Relaxed crystal structures

ThGeTe (I4/mmm), relaxed in r2SCAN:
{"group": "I4/mmm", "cell": {"a": 4.235, "c": 18.368}, "sites": [["Ge", "4c", 0, 0.5, 0], ["Th", "4e", 0, 0, 0.1223], ["Te", "4e", 0, 0, 0.3115]]}

ThGeTe (Imm2), relaxed in r2SCAN:
{"group": "Imm2", "cell": {"a": 4.205, "b": 18.351, "c": 4.276}, "sites": [["Th", "4d", 0, 0.1226, 0], ["Ge", "2a", 0, 0, 0.4866], ["Ge", "2b", 0, 0.5, 0.5835], ["Te", "4d", 0, 0.3112, 0.0002]]}

AlTh2GeTe2 (Immm), relaxed in r2SCAN:
{"group": "Immm", "cell": {"a": 4.152, "b": 4.301, "c": 18.575}, "sites": [["Al", "2a", 0, 0, 0], ["Th", "4j", 0.5, 0, 0.3736], ["Ge", "2c", 0.5, 0.5, 0], ["Te", "4j", 0.5, 0, 0.1882]]}

GaTh2GeTe2 (Immm), relaxed in r2SCAN:
{"group": "Immm", "cell": {"a": 4.193, "b": 4.275, "c": 18.409}, "sites": [["Ga", "2a", 0, 0, 0], ["Th", "4j", 0.5, 0, 0.3751], ["Ge", "2c", 0.5, 0.5, 0], ["Te", "4j", 0.5, 0, 0.1879]]}

PaGeTe (I4/mmm), relaxed in r2SCAN:
{"group": "I4/mmm", "cell": {"a": 4.168, "c": 17.431}, "sites": [["Pa", "4e", 0, 0, 0.1196], ["Ge", "4c", 0, 0.5, 0], ["Te", "4e", 0, 0, 0.3146]]}

Th2Ge2AsTe (P4/nmm), relaxed in r2SCAN:
{"group": "P4/nmm", "origin": 2, "cell": {"a": 4.178, "c": 17.719}, "sites": [["Th", "2c", 0.25, 0.25, 0.1338], ["Th", "2c", 0.25, 0.25, 0.3973], ["Ge", "4f", 0.75, 0.25, 0.2623], ["As", "2c", 0.25, 0.25, 0.5691], ["Te", "2c", 0.25, 0.25, 0.9359]]}

Th2Ge3Te (Ama2), relaxed in r2SCAN:
{"group": "Ama2", "cell": {"a": 4.107, "b": 35.133, "c": 4.25}, "sites": [["Th", "4b", 0.25, 0.0532, 0], ["Th", "4b", 0.25, 0.182, 0.0009], ["Ge", "4b", 0.25, 0.1176, 0.4891], ["Ge", "4b", 0.25, 0.3824, 0.5705], ["Ge", "4b", 0.25, 0.4774, 0.9983], ["Te", "4b", 0.25, 0.2824, 0.0008]]}

Th2Ge2SiTe (Ama2), relaxed in r2SCAN:
{"group": "Ama2", "cell": {"a": 4.078, "b": 35.341, "c": 4.206}, "sites": [["Th", "4b", 0.25, 0.0521, 0.001], ["Th", "4b", 0.25, 0.1812, 0.0013], ["Ge", "4b", 0.25, 0.1169, 0.4909], ["Ge", "4b", 0.25, 0.3832, 0.5684], ["Si", "4b", 0.25, 0.4813, 0.9988], ["Te", "4b", 0.25, 0.2825, 0.0011]]}

Th2Ge2SiTe (Cmm2), relaxed in r2SCAN:
{"group": "Cmm2", "cell": {"a": 4.136, "b": 67.808, "c": 4.238}, "sites": [["Th", "4e", 0, 0.0333, 0], ["Th", "4e", 0, 0.3964, 0.5002], ["Th", "4e", 0, 0.3295, 0.4983], ["Th", "4e", 0, 0.2244, 0.4975], ["Ge", "2a", 0, 0, 0.4879], ["Ge", "2b", 0, 0.5, 0.0807], ["Ge", "4e", 0, 0.137, 0.5757], ["Ge", "4e", 0, 0.3631, 0.9886], ["Ge", "4e", 0, 0.1861, -0.0028], ["Si", "4e", 0, 0.2936, -0.0005], ["Si", "4e", 0, 0.2586, -0.0021], ["Te", "4e", 0, 0.4481, 0.4999], ["Te", "4e", 0, 0.0853, -0.0001]]}

Th2Ge2SiTe (Amm2), relaxed in r2SCAN:
{"group": "Amm2", "cell": {"a": 4.156, "b": 67.352, "c": 4.251}, "sites": [["Th", "4d", 0, 0.0335, 0], ["Th", "4e", 0.5, 0.1038, 0.5], ["Th", "4e", 0.5, 0.1708, 0.4936], ["Th", "4d", 0, 0.224, 0.4951], ["Ge", "2a", 0, 0, 0.4872], ["Ge", "2b", 0.5, 0, 0.0828], ["Ge", "4d", 0, 0.1374, 0.5799], ["Ge", "4e", 0.5, 0.1372, 0.987], ["Ge", "4d", 0, 0.1868, 0.9931], ["Si", "4e", 0.5, 0.2068, 0.9969], ["Si", "4e", 0.5, 0.2417, 0.9947], ["Te", "4e", 0.5, 0.052, 0.5001], ["Te", "4d", 0, 0.0856, 0]]}
